Relaxed point defects in Th2Se3Te3 (Pm)

Each is one defect in a periodic cell, named by the atoms that it adds and removes. Nearby atoms may have rearranged, and its site needn't be the most stable one. Unless it was free, the lattice is the bulk crystal's, which may come from another functional.

One Th vacancy (Se18Te18Th11, charge -4), relaxed in r2SCAN+rVV10:
47
Lattice="4.4122 0 10.0979 11.6784 0 0.0043 0 12.9482 0" pbc="T T T"
Te 4.91 -0.001 1.51
Te 10.789 -0.001 1.504
Te 10.743 4.321 1.507
Te 10.736 8.629 1.499
Te 4.943 4.326 1.56
Te 4.943 8.618 1.559
Se 2.338 0.003 1.937
Se 8.217 0.004 1.92
Se 2.368 4.346 1.944
Se 2.368 8.609 1.944
Se 8.19 4.332 1.992
Se 8.184 8.629 1.997
Th 3.599 2.139 3.589
Th 9.55 2.128 3.591
Th 3.645 6.477 3.573
Th 9.515 6.479 3.571
Th 3.6 10.811 3.592
Th 9.55 10.826 3.593
Se 12.412 2.236 4.406
Se 12.415 10.715 4.411
Se 6.59 2.211 4.494
Se 6.592 6.475 4.535
Se 12.428 6.477 4.524
Se 6.593 10.741 4.497
Se 3.814 0.003 5.504
Se 9.473 0.003 5.549
Se 3.711 4.326 5.582
Se 9.518 4.325 5.594
Se 3.713 8.623 5.587
Se 9.519 8.629 5.596
Th 6.615 0.003 6.532
Th 12.436 4.195 6.529
Th 12.439 8.756 6.536
Th 6.604 4.281 6.57
Th 6.609 8.668 6.57
Te 13.822 1.915 8.153
Te 13.837 11.02 8.165
Te 13.908 6.466 8.339
Te 8.131 2.124 8.371
Te 8.083 6.473 8.402
Te 8.141 10.827 8.367
Te 5.153 2.242 8.537
Te 11.085 6.478 8.5
Te 5.169 10.71 8.547
Te 5.231 6.481 8.564
Te 11.12 2.408 8.772
Te 11.128 10.553 8.772

One Th vacancy (Se18Te18Th11, charge -3, atomic moments summing to 0.6 μB), relaxed in r2SCAN+rVV10:
47
Lattice="4.4122 0 10.0979 11.6784 0 0.0043 0 12.9482 0" pbc="T T T"
Te 4.924 0.001 1.518
Te 10.799 0 1.52
Te 10.741 4.314 1.502
Te 10.74 8.633 1.499
Te 4.951 4.324 1.558
Te 4.958 8.622 1.559
Se 2.348 0.005 1.93
Se 8.222 0.005 1.923
Se 2.374 4.338 1.934
Se 2.379 8.614 1.928
Se 8.19 4.321 1.992
Se 8.189 8.634 1.991
Th 3.604 2.137 3.586
Th 9.548 2.125 3.596
Th 3.645 6.475 3.562
Th 9.51 6.476 3.561
Th 3.605 10.813 3.58
Th 9.548 10.827 3.594
Se 12.42 2.23 4.428
Se 12.421 10.717 4.418
Se 6.589 2.214 4.489
Se 6.587 6.475 4.526
Se 12.424 6.473 4.521
Se 6.591 10.734 4.49
Se 3.813 12.946 5.508
Se 9.477 0.001 5.562
Se 3.704 4.325 5.589
Se 9.519 4.327 5.596
Se 3.703 8.627 5.586
Se 9.518 8.626 5.597
Th 6.621 0.001 6.493
Th 12.433 4.197 6.507
Th 12.433 8.753 6.501
Th 6.598 4.291 6.556
Th 6.598 8.658 6.556
Te 13.807 1.9 8.236
Te 13.804 11.049 8.221
Te 13.902 6.479 8.329
Te 8.096 2.132 8.38
Te 8.076 6.474 8.392
Te 8.093 10.811 8.382
Te 5.196 2.202 8.54
Te 11.084 6.478 8.508
Te 5.199 10.761 8.541
Te 5.227 6.479 8.564
Te 11.13 2.372 8.774
Te 11.139 10.589 8.773

One Te vacancy (Se18Te17Th12, charge -2, atomic moments summing to 1.3 μB), loosely relaxed in r2SCAN+rVV10:
47
Lattice="4.4122 0 10.0979 11.6784 0 0.0043 0 12.9482 0" pbc="T T T"
Te 10.911 12.947 1.633
Te 5.133 4.263 1.661
Te 10.996 4.313 1.657
Te 10.993 8.635 1.66
Te 5.129 8.686 1.663
Se 3.111 0 1.838
Se 8.34 0.002 1.803
Se 2.262 4.308 1.914
Se 8.134 4.304 1.914
Se 2.259 8.646 1.917
Se 8.132 8.65 1.914
Th 3.611 6.476 3.419
Th 9.457 6.477 3.433
Th 3.584 2.212 3.522
Th 9.48 2.197 3.484
Th 3.583 10.737 3.523
Th 9.48 10.753 3.484
Se 6.522 2.108 4.47
Se 12.393 2.154 4.54
Se 6.548 6.475 4.519
Se 12.385 6.475 4.55
Se 6.522 10.84 4.467
Se 12.393 10.795 4.537
Se 9.492 0 5.543
Se 3.643 0.001 5.581
Se 9.48 4.33 5.562
Se 3.635 4.359 5.581
Se 3.634 8.59 5.583
Se 9.479 8.621 5.563
Th 6.552 4.316 6.504
Th 6.551 8.635 6.5
Th 12.386 8.623 6.549
Th 6.547 12.947 6.533
Th 12.387 4.328 6.55
Th 12.397 12.947 6.554
Te 8.047 2.16 8.36
Te 13.885 2.16 8.393
Te 7.989 6.469 8.434
Te 8.044 10.779 8.36
Te 13.881 10.782 8.395
Te 5.16 6.482 8.502
Te 10.991 6.482 8.549
Te 13.827 6.471 8.475
Te 5.221 2.18 8.59
Te 11.05 2.163 8.618
Te 5.216 10.783 8.583
Te 11.043 10.797 8.614

One Te vacancy (Se18Te17Th12, charge -4, atomic moments summing to 1.3 μB), loosely relaxed in r2SCAN+rVV10:
47
Lattice="4.4122 0 10.0979 11.6784 0 0.0043 0 12.9482 0" pbc="T T T"
Te 10.997 8.626 1.643
Te 5.184 4.315 1.686
Te 11.004 4.316 1.655
Te 5.178 8.629 1.687
Te 5.183 12.941 1.683
Te 11.003 12.939 1.655
Se 2.281 4.332 1.935
Se 8.077 4.329 1.916
Se 2.293 8.636 1.931
Se 8.062 8.634 1.902
Se 2.282 12.934 1.933
Se 8.079 12.935 1.915
Th 3.625 2.157 3.43
Th 9.453 2.158 3.391
Th 9.449 6.489 3.402
Th 3.634 10.787 3.45
Th 9.449 10.771 3.404
Th 3.633 6.476 3.451
Se 12.405 2.158 4.497
Se 12.392 6.542 4.523
Se 12.391 10.717 4.52
Se 6.565 2.155 4.564
Se 6.554 6.465 4.574
Se 6.554 10.794 4.573
Se 9.487 4.317 5.528
Se 9.483 12.944 5.527
Se 3.611 0.042 5.608
Se 3.615 4.269 5.609
Se 3.638 8.632 5.576
Se 9.467 8.63 5.552
Th 12.362 4.348 6.43
Th 12.356 12.913 6.426
Th 6.554 8.629 6.546
Th 6.583 0.008 6.559
Th 6.588 4.3 6.559
Th 12.389 8.631 6.571
Te 5.294 2.156 8.545
Te 8.085 2.155 8.451
Te 11.761 2.158 8.489
Te 13.821 6.401 8.462
Te 5.14 6.465 8.503
Te 7.99 6.477 8.498
Te 10.975 6.452 8.495
Te 5.122 10.782 8.488
Te 7.972 10.794 8.518
Te 10.958 10.804 8.477
Te 13.803 10.875 8.483

One Te vacancy (Se18Te17Th12, charge -1, atomic moments summing to 0.7 μB), loosely relaxed in r2SCAN+rVV10:
47
Lattice="4.4122 0 10.0979 11.6784 0 0.0043 0 12.9482 0" pbc="T T T"
Te 10.768 8.641 1.528
Te 4.9 8.692 1.536
Te 10.888 12.938 1.62
Te 5.146 4.281 1.667
Te 11.002 4.322 1.661
Se 3.187 12.926 1.837
Se 8.322 12.94 1.818
Se 2.273 4.316 1.916
Se 8.135 4.316 1.918
Se 2.324 8.646 1.932
Se 8.187 8.644 1.92
Th 3.597 2.21 3.507
Th 9.481 2.197 3.473
Th 3.617 6.422 3.477
Th 9.463 6.426 3.485
Th 9.478 10.805 3.54
Th 3.59 10.787 3.594
Se 6.528 2.11 4.47
Se 12.401 2.148 4.527
Se 6.55 6.486 4.51
Se 12.387 6.485 4.536
Se 6.523 10.827 4.456
Se 12.393 10.791 4.523
Se 3.65 0.027 5.598
Se 9.498 0.021 5.562
Se 3.644 4.336 5.601
Se 9.488 4.31 5.578
Se 3.648 8.583 5.583
Se 9.492 8.622 5.556
Th 6.553 0.011 6.538
Th 6.557 4.305 6.51
Th 12.393 4.314 6.548
Th 6.559 8.631 6.517
Th 12.403 0.013 6.56
Th 12.392 8.622 6.558
Te 8.054 10.789 8.344
Te 8.045 2.159 8.376
Te 13.883 2.164 8.406
Te 8.015 6.456 8.396
Te 13.85 6.455 8.43
Te 13.89 10.79 8.379
Te 5.184 6.476 8.532
Te 5.22 2.179 8.591
Te 11.049 2.167 8.615
Te 11.013 6.475 8.568
Te 5.224 10.792 8.588
Te 11.053 10.806 8.615

One Se vacancy (Se17Te18Th12, charge -2, atomic moments summing to 1.3 μB), loosely relaxed in r2SCAN+rVV10:
47
Lattice="4.4122 0 10.0979 11.6784 0 0.0043 0 12.9482 0" pbc="T T T"
Te 11.042 4.321 1.64
Te 11.042 8.621 1.64
Te 2.785 12.946 1.624
Te 11.055 12.944 1.628
Te 5.193 4.262 1.66
Te 5.19 8.68 1.658
Se 8.41 0 1.81
Se 2.308 4.321 1.915
Se 8.195 4.306 1.899
Se 2.305 8.624 1.919
Se 8.192 8.639 1.901
Th 3.667 6.471 3.414
Th 9.515 6.472 3.437
Th 9.549 2.182 3.452
Th 9.549 10.763 3.451
Th 3.633 2.266 3.554
Th 3.632 10.679 3.555
Se 6.578 2.122 4.457
Se 6.605 6.47 4.511
Se 6.577 10.824 4.455
Se 12.443 10.766 4.55
Se 12.443 2.178 4.55
Se 12.437 6.471 4.557
Se 3.701 -0.001 5.543
Se 9.552 12.946 5.526
Se 9.535 4.317 5.554
Se 3.686 4.383 5.601
Se 3.685 8.561 5.598
Se 9.533 8.628 5.552
Th 6.616 4.319 6.5
Th 6.615 8.627 6.494
Th 6.604 12.946 6.501
Th 12.448 12.946 6.534
Th 12.43 4.33 6.565
Th 12.429 8.614 6.564
Te 8.105 2.153 8.325
Te 8.104 10.783 8.325
Te 13.942 2.151 8.375
Te 8.085 6.47 8.379
Te 13.918 6.47 8.437
Te 13.94 10.789 8.376
Te 11.107 2.146 8.621
Te 5.277 2.171 8.564
Te 5.259 6.48 8.552
Te 11.082 6.479 8.615
Te 5.276 10.781 8.559
Te 11.105 10.805 8.622

One Se vacancy (Se17Te18Th12, charge +1, atomic moments summing to 0.4 μB), loosely relaxed in r2SCAN+rVV10:
47
Lattice="4.4122 0 10.0979 11.6784 0 0.0043 0 12.9482 0" pbc="T T T"
Te 4.895 0 1.545
Te 4.955 4.29 1.532
Te 10.731 4.301 1.496
Te 10.731 8.646 1.497
Te 4.96 8.658 1.534
Te 10.742 12.946 1.52
Se 8.161 0.005 1.938
Se 2.359 4.292 1.918
Se 8.156 4.323 1.945
Se 8.157 8.637 1.944
Se 2.362 8.666 1.915
Se 2.327 0.004 2.023
Th 3.628 2.189 3.54
Th 9.454 2.163 3.527
Th 3.644 6.477 3.516
Th 9.471 6.477 3.535
Th 3.629 10.764 3.539
Th 9.453 10.791 3.53
Se 12.406 2.144 4.495
Se 6.565 6.477 4.503
Se 12.407 6.476 4.476
Se 12.408 10.809 4.496
Se 6.5 2.086 4.567
Se 6.501 10.867 4.569
Se 9.494 0.004 5.591
Se 3.681 4.336 5.557
Se 9.513 4.311 5.566
Se 3.681 8.618 5.557
Se 9.514 8.643 5.568
Th 12.314 0.001 6.525
Th 6.588 4.323 6.537
Th 12.426 4.326 6.521
Th 6.587 8.632 6.54
Th 12.424 8.625 6.52
Th 6.684 0.004 6.65
Te 14.001 2.088 8.206
Te 14 10.859 8.205
Te 8.149 2.198 8.363
Te 8.072 6.473 8.372
Te 13.91 6.473 8.36
Te 8.148 10.753 8.363
Te 5.298 2.17 8.643
Te 11.165 2.181 8.639
Te 5.235 6.483 8.576
Te 11.074 6.481 8.565
Te 5.298 10.795 8.641
Te 11.164 10.774 8.638

One Se vacancy (Se17Te18Th12, charge -1, atomic moments summing to 0.6 μB), loosely relaxed in r2SCAN+rVV10:
47
Lattice="4.4122 0 10.0979 11.6784 0 0.0043 0 12.9482 0" pbc="T T T"
Te 2.795 0.005 1.634
Te 5.068 4.269 1.595
Te 10.933 4.321 1.568
Te 10.973 8.61 1.604
Te 5.11 8.67 1.623
Te 11.06 12.946 1.631
Se 8.417 0.001 1.815
Se 2.366 4.33 1.908
Se 8.239 4.318 1.894
Se 2.353 8.618 1.909
Se 8.23 8.628 1.896
Th 9.553 2.151 3.479
Th 3.666 6.487 3.481
Th 9.517 6.484 3.492
Th 9.554 10.78 3.465
Th 3.637 2.23 3.594
Th 3.636 10.701 3.577
Se 6.58 2.127 4.444
Se 6.581 10.82 4.444
Se 12.446 2.183 4.541
Se 6.602 6.469 4.499
Se 12.436 6.471 4.547
Se 12.448 10.762 4.541
Se 9.559 12.94 5.54
Se 9.545 4.308 5.553
Se 3.696 4.374 5.606
Se 3.695 8.577 5.614
Se 9.544 8.641 5.561
Se 3.71 12.94 5.564
Th 6.623 4.317 6.508
Th 6.624 8.632 6.502
Th 6.614 12.942 6.505
Th 12.453 12.942 6.541
Th 12.436 4.326 6.574
Th 12.435 8.621 6.572
Te 8.112 2.149 8.323
Te 8.108 10.784 8.333
Te 13.947 2.144 8.373
Te 8.091 6.471 8.372
Te 13.923 6.472 8.425
Te 13.942 10.791 8.379
Te 5.26 6.485 8.54
Te 11.111 2.142 8.617
Te 5.284 2.166 8.559
Te 11.084 6.481 8.606
Te 5.278 10.786 8.554
Te 11.107 10.809 8.619

One interstitial Th atom (Se18Te18Th13, charge +4), relaxed in r2SCAN+rVV10:
49
Lattice="4.4122 0 10.0979 11.6784 0 0.0043 0 12.9482 0" pbc="T T T"
Th 0.955 10.784 0.993
Te 10.605 0.207 1.419
Te 10.606 8.421 1.426
Te 4.97 4.315 1.529
Te 10.754 4.311 1.566
Te 5.088 8.633 1.565
Te 5.092 12.936 1.562
Se 2.467 0.074 1.901
Se 2.382 4.319 1.933
Se 2.465 8.551 1.908
Se 8.173 4.322 1.952
Se 8.115 8.71 2.077
Se 8.113 12.883 2.076
Th 3.681 2.237 3.582
Th 9.447 2.243 3.632
Th 3.683 6.391 3.584
Th 9.45 6.393 3.633
Th 3.82 10.789 3.676
Th 9.456 10.793 3.705
Se 12.436 10.786 4.317
Se 6.563 2.225 4.545
Se 12.399 2.162 4.491
Se 6.564 6.41 4.544
Se 12.401 6.47 4.494
Se 6.623 10.792 4.598
Se 3.654 0.041 5.574
Se 9.487 0.038 5.628
Se 3.686 4.314 5.641
Se 3.65 8.588 5.572
Se 9.484 8.6 5.632
Se 9.499 4.318 5.687
Th 12.385 0.044 6.537
Th 6.581 0.115 6.542
Th 6.575 8.524 6.543
Th 12.383 8.588 6.544
Th 12.414 4.314 6.572
Th 6.571 4.318 6.666
Te 4.871 10.81 8.057
Te 10.821 10.802 8.309
Te 13.905 2.147 8.376
Te 13.902 6.469 8.382
Te 8.07 2.145 8.459
Te 8.066 6.483 8.463
Te 11.08 2.138 8.614
Te 11.073 6.509 8.612
Te 7.746 10.79 8.644
Te 5.221 2.128 8.659
Te 5.215 6.52 8.658
Te 13.606 10.778 8.675

One interstitial Th atom (Se18Te18Th13, charge +3, atomic moments summing to 0.6 μB), relaxed in r2SCAN+rVV10:
49
Lattice="4.4122 0 10.0979 11.6784 0 0.0043 0 12.9482 0" pbc="T T T"
Th 0.901 10.786 1.033
Te 10.693 0.219 1.471
Te 4.953 4.315 1.522
Te 10.691 8.41 1.479
Te 10.743 4.312 1.564
Te 5.132 8.637 1.62
Te 5.131 12.938 1.615
Se 2.469 0.067 1.881
Se 2.368 4.319 1.933
Se 2.468 8.566 1.885
Se 8.162 4.319 1.952
Se 8.11 8.686 2.049
Se 8.114 12.904 2.047
Th 3.672 2.219 3.57
Th 9.438 2.224 3.618
Th 3.674 6.413 3.569
Th 9.439 6.41 3.617
Th 9.436 10.792 3.639
Th 3.804 10.791 3.653
Se 12.429 10.788 4.353
Se 6.558 2.222 4.548
Se 12.396 2.163 4.5
Se 6.558 6.41 4.547
Se 12.397 6.471 4.501
Se 6.61 10.792 4.603
Se 3.649 0.041 5.578
Se 9.486 0.02 5.615
Se 3.679 4.316 5.626
Se 3.645 8.59 5.574
Se 9.482 8.615 5.618
Se 9.496 4.318 5.671
Th 12.382 0.035 6.54
Th 6.579 0.099 6.539
Th 6.575 8.536 6.54
Th 12.38 8.598 6.545
Th 12.412 4.316 6.571
Th 6.569 4.316 6.655
Te 4.875 10.801 8.069
Te 10.815 10.798 8.314
Te 8.069 2.141 8.45
Te 13.902 2.147 8.378
Te 13.9 6.476 8.384
Te 8.065 6.485 8.455
Te 11.078 2.139 8.618
Te 5.217 6.512 8.648
Te 11.072 6.506 8.615
Te 7.751 10.79 8.647
Te 5.222 2.131 8.652
Te 13.607 10.785 8.687

One interstitial Te atom (Se18Te19Th12, charge +2), relaxed in r2SCAN+rVV10:
49
Lattice="4.4122 0 10.0979 11.6784 0 0.0043 0 12.9482 0" pbc="T T T"
Te 4.976 4.276 1.549
Te 10.716 4.326 1.539
Te 10.719 12.938 1.539
Te 4.979 0.035 1.552
Te 5 8.627 1.577
Te 10.618 8.632 1.581
Se 2.395 0.01 1.886
Se 2.392 4.312 1.888
Se 2.408 8.633 1.905
Se 8.143 4.357 1.967
Se 8.145 12.912 1.961
Se 8.109 8.632 2.312
Th 3.648 2.161 3.535
Th 9.413 2.159 3.514
Th 3.678 6.444 3.509
Th 3.679 10.82 3.505
Th 9.463 6.432 3.639
Th 9.463 10.835 3.637
Se 12.384 2.161 4.356
Se 12.419 6.367 4.374
Se 12.418 10.892 4.37
Se 6.543 2.156 4.555
Se 6.558 6.462 4.594
Se 6.558 10.804 4.594
Se 9.499 0.063 5.62
Se 3.668 4.322 5.586
Se 9.497 4.255 5.621
Se 3.699 8.633 5.573
Se 3.669 12.943 5.583
Se 9.588 8.636 5.702
Th 12.494 8.632 6.16
Th 12.415 0.077 6.384
Th 12.414 4.239 6.393
Th 6.554 0.023 6.603
Th 6.553 4.294 6.601
Th 6.58 8.633 6.596
Te 13.899 2.145 8.323
Te 13.891 6.28 8.327
Te 13.893 10.979 8.318
Te 8.052 2.158 8.437
Te 8.073 6.482 8.405
Te 8.069 10.78 8.41
Te 11.097 2.164 8.58
Te 5.221 2.162 8.657
Te 5.221 6.446 8.703
Te 5.213 10.823 8.702
Te 10.977 5.973 8.765
Te 10.97 11.294 8.75
Te 12.127 8.638 9.138

One interstitial Te atom (Se18Te19Th12, charge +4), loosely relaxed in r2SCAN+rVV10:
49
Lattice="4.4122 0 10.0979 11.6784 0 0.0043 0 12.9482 0" pbc="T T T"
Te 4.932 4.271 1.511
Te 4.89 8.561 1.46
Te 4.889 12.921 1.463
Te 10.925 4.272 1.648
Te 10.776 8.61 1.583
Te 10.776 12.88 1.583
Se 2.356 4.278 1.89
Se 8.322 4.273 1.857
Se 2.312 8.584 1.891
Se 8.174 8.569 1.874
Se 2.312 12.924 1.898
Se 8.174 12.931 1.877
Th 3.608 2.089 3.496
Th 3.604 6.461 3.496
Th 3.6 10.749 3.463
Th 9.41 10.748 3.478
Th 9.444 2.051 3.558
Th 9.439 6.496 3.559
Se 6.536 2.133 4.441
Se 6.529 6.387 4.448
Se 6.514 10.736 4.374
Se 12.356 10.752 4.384
Se 12.371 2.186 4.528
Se 12.361 6.375 4.525
Se 3.629 8.59 5.544
Se 3.633 12.904 5.542
Se 9.488 4.276 5.594
Se 9.451 8.621 5.558
Se 9.46 12.872 5.556
Se 3.656 4.275 5.66
Th 6.574 4.249 6.413
Th 6.537 8.629 6.396
Th 12.331 8.659 6.412
Th 6.548 12.837 6.397
Th 12.344 12.852 6.406
Th 12.363 4.287 6.585
Te 8.003 2.101 8.311
Te 7.984 6.385 8.306
Te 8.005 10.713 8.311
Te 13.848 10.745 8.358
Te 13.834 1.737 8.534
Te 13.824 6.839 8.539
Te 11.014 10.783 8.52
Te 11.06 2.143 8.611
Te 11.055 6.474 8.61
Te 5.176 10.753 8.554
Te 15.463 4.286 8.745
Te 5.308 1.658 8.836
Te 5.315 6.892 8.884

One interstitial Te atom (Se18Te19Th12, charge +6), relaxed in r2SCAN+rVV10:
49
Lattice="4.4122 0 10.0979 11.6784 0 0.0043 0 12.9482 0" pbc="T T T"
Te 10.525 8.794 1.134
Te 4.873 4.277 1.254
Te 10.533 4.304 1.326
Te 4.906 8.573 1.354
Te 10.762 0.019 1.538
Te 4.917 12.92 1.457
Se 2.321 4.265 1.668
Se 2.328 8.599 1.752
Se 8.159 0.005 1.877
Se 8.08 8.627 1.926
Se 8.017 4.287 1.964
Se 2.335 12.935 1.971
Th 3.629 2.225 3.334
Th 3.583 6.504 3.387
Th 3.613 10.678 3.359
Th 9.396 2.14 3.499
Th 9.36 6.443 3.513
Th 9.406 10.799 3.473
Se 12.321 6.462 4.308
Se 12.389 2.164 4.424
Se 6.497 6.473 4.426
Se 12.334 10.724 4.391
Se 6.526 10.818 4.489
Se 6.508 2.035 4.564
Se 9.487 4.318 5.53
Se 3.653 4.372 5.461
Se 3.659 8.59 5.469
Se 9.507 8.6 5.49
Se 9.509 0.007 5.615
Se 3.487 11.797 6.254
Th 12.336 12.904 6.286
Th 12.375 4.382 6.435
Th 12.407 8.552 6.441
Te 3.73 1.39 6.511
Th 6.571 4.356 6.48
Th 6.592 8.592 6.498
Th 6.705 12.784 6.576
Te 13.909 6.454 8.248
Te 8.064 6.453 8.315
Te 8.321 10.61 8.313
Te 8.175 2.301 8.384
Te 11.333 2.1 8.568
Te 5.233 6.518 8.591
Te 11.086 6.468 8.554
Te 11.443 10.796 8.629
Te 14.253 10.31 8.712
Te 14.045 2.616 8.829
Te 5.61 10.866 8.911
Te 5.592 2.492 9.136

One interstitial Te atom (Se18Te19Th12, charge -2), loosely relaxed in r2SCAN+rVV10:
49
Lattice="4.4122 0 10.0979 11.6784 0 0.0043 0 12.9482 0" pbc="T T T"
Te 8.656 9.571 0.285
Te 10.745 0.002 1.464
Te 4.987 4.299 1.518
Te 10.792 4.282 1.523
Te 4.954 12.906 1.482
Te 11.044 8.539 1.612
Te 5.075 8.562 1.665
Se 2.416 8.593 1.85
Se 8.16 0.106 1.881
Se 2.383 4.302 1.878
Se 8.201 4.309 1.923
Se 2.352 12.943 1.876
Se 7.747 8.373 2.511
Th 9.42 10.704 3.364
Th 3.665 2.139 3.487
Th 9.469 2.148 3.54
Th 3.656 6.468 3.525
Th 3.631 10.738 3.473
Th 9.535 6.441 3.576
Se 12.409 2.204 4.412
Se 12.396 10.759 4.427
Se 6.569 2.137 4.523
Se 12.438 6.475 4.516
Se 6.534 10.844 4.502
Se 6.536 6.338 4.611
Se 3.682 0.01 5.484
Se 3.699 8.612 5.547
Se 9.492 12.885 5.481
Se 3.666 4.265 5.556
Se 9.513 4.267 5.61
Se 9.554 8.646 5.573
Th 12.374 0.028 6.402
Th 12.418 4.297 6.512
Th 6.614 8.644 6.522
Th 12.442 8.671 6.547
Th 6.565 4.264 6.598
Th 6.593 12.888 6.57
Te 14.099 10.984 7.994
Te 13.938 6.4 8.319
Te 11.014 10.905 8.347
Te 13.854 2.136 8.367
Te 8.092 6.459 8.366
Te 8.088 10.732 8.371
Te 5.151 2.111 8.53
Te 8.027 2.112 8.451
Te 11.003 2.147 8.474
Te 5.239 10.753 8.483
Te 5.24 6.493 8.568
Te 11.085 6.476 8.556

One interstitial Te atom (Se18Te19Th12, charge -4, atomic moments summing to 1.3 μB), relaxed in r2SCAN+rVV10:
49
Lattice="4.4122 0 10.0979 11.6784 0 0.0043 0 12.9482 0" pbc="T T T"
Te 11.022 4.382 1.525
Te 10.969 0.03 1.629
Te 5.172 0.058 1.624
Te 5.201 8.646 1.618
Te 5.149 4.322 1.716
Te 11.056 8.656 1.813
Se 8.095 0.025 1.885
Se 2.317 0.059 1.875
Se 2.432 4.357 1.88
Se 2.362 8.658 1.859
Se 8.102 8.667 1.941
Se 7.814 4.231 2.314
Th 9.445 2.214 3.393
Th 9.428 6.464 3.425
Th 3.654 10.828 3.389
Th 9.434 10.815 3.444
Th 3.625 2.185 3.467
Th 3.645 6.52 3.458
Se 12.4 10.888 4.437
Se 12.38 2.287 4.469
Se 12.431 6.444 4.51
Se 6.495 2.111 4.584
Se 6.538 6.548 4.55
Se 6.548 10.812 4.552
Se 9.458 0.059 5.513
Se 9.534 4.328 5.545
Se 9.45 8.644 5.545
Se 3.668 8.716 5.479
Se 3.641 12.944 5.521
Se 3.66 4.37 5.582
Th 12.355 0.082 6.386
Th 12.357 8.711 6.385
Th 6.542 0.008 6.545
Th 6.599 4.345 6.506
Th 12.461 4.358 6.581
Th 6.569 8.63 6.568
Te 10.945 6.505 8.173
Te 13.934 2.063 8.266
Te 8.088 2.161 8.354
Te 5.145 6.455 8.397
Te 10.965 10.85 8.384
Te 13.779 11.12 8.448
Te 7.955 6.435 8.492
Te 5.114 10.778 8.492
Te 7.959 10.859 8.538
Te 5.256 2.202 8.613
Te 11.119 2.203 8.61
Te 14.047 8.02 8.78
Te 13.31 5.47 9.686

One interstitial Te atom (Se18Te19Th12, charge +1, atomic moments summing to 0.6 μB), loosely relaxed in r2SCAN+rVV10:
49
Lattice="4.4122 0 10.0979 11.6784 0 0.0043 0 12.9482 0" pbc="T T T"
Te 10.745 4.333 1.53
Te 10.745 12.932 1.529
Te 4.981 0.028 1.581
Te 4.978 4.278 1.594
Te 4.946 8.632 1.618
Te 10.663 8.633 1.568
Se 2.395 0.011 1.909
Se 2.392 4.311 1.916
Se 8.173 4.348 1.961
Se 2.364 8.637 1.965
Se 8.173 12.926 1.957
Se 8.148 8.637 2.261
Th 3.658 2.156 3.546
Th 9.453 2.16 3.519
Th 3.67 6.448 3.543
Th 3.675 10.822 3.539
Th 9.487 6.439 3.628
Th 9.488 10.833 3.628
Se 12.413 2.158 4.382
Se 12.427 6.367 4.405
Se 12.429 10.905 4.399
Se 6.569 2.159 4.53
Se 6.576 6.474 4.582
Se 6.577 10.794 4.583
Se 3.695 0.007 5.588
Se 9.519 0.062 5.614
Se 3.694 4.31 5.587
Se 9.518 4.26 5.612
Se 3.731 8.636 5.567
Se 9.587 8.635 5.676
Th 12.507 8.642 6.231
Th 12.456 0.072 6.429
Th 12.455 4.246 6.431
Th 6.582 0.018 6.583
Th 6.582 4.301 6.581
Th 6.601 8.633 6.604
Te 13.854 6.414 8.311
Te 13.854 10.844 8.31
Te 8.078 2.157 8.418
Te 13.925 2.153 8.357
Te 8.06 6.467 8.441
Te 8.061 10.8 8.434
Te 11.104 2.162 8.541
Te 5.243 2.164 8.621
Te 5.172 6.431 8.598
Te 5.181 10.836 8.611
Te 10.921 5.869 8.701
Te 10.946 11.366 8.681
Te 11.703 8.599 9.178

One interstitial Te atom (Se18Te19Th12, charge +3, atomic moments summing to 0.7 μB), loosely relaxed in r2SCAN+rVV10:
49
Lattice="4.4122 0 10.0979 11.6784 0 0.0043 0 12.9482 0" pbc="T T T"
Te 4.961 4.268 1.51
Te 4.89 8.58 1.458
Te 4.892 12.903 1.457
Te 10.764 8.59 1.592
Te 10.759 12.893 1.599
Se 2.369 4.273 1.813
Te 10.916 4.27 1.806
Se 8.304 4.272 1.857
Se 2.311 8.613 1.888
Se 8.168 8.563 1.898
Se 2.312 12.894 1.886
Se 8.164 12.937 1.899
Th 3.592 2.095 3.461
Th 3.59 6.448 3.461
Th 9.413 10.748 3.494
Th 3.604 10.751 3.481
Th 9.431 2.081 3.585
Th 9.428 6.463 3.586
Se 6.511 2.112 4.447
Se 6.516 10.74 4.389
Se 12.359 10.749 4.4
Se 12.367 2.169 4.532
Se 6.506 6.408 4.456
Se 12.363 6.382 4.532
Se 3.617 4.273 5.493
Se 3.627 8.582 5.528
Se 3.632 12.911 5.531
Se 9.466 4.273 5.634
Se 9.448 8.618 5.573
Se 9.456 12.873 5.573
Th 6.497 4.249 6.396
Th 6.528 8.632 6.408
Th 12.339 8.644 6.426
Th 6.539 12.843 6.413
Th 12.348 12.859 6.424
Th 12.389 4.277 6.578
Te 7.997 2.125 8.27
Te 7.969 6.374 8.272
Te 7.998 10.72 8.317
Te 13.843 10.744 8.358
Te 13.864 1.813 8.474
Te 13.848 6.777 8.503
Te 5.162 10.755 8.54
Te 11.01 10.771 8.52
Te 11.073 2.129 8.604
Te 11.065 6.458 8.593
Te 3.976 4.308 8.681
Te 5.328 1.651 8.9
Te 5.326 6.938 8.963
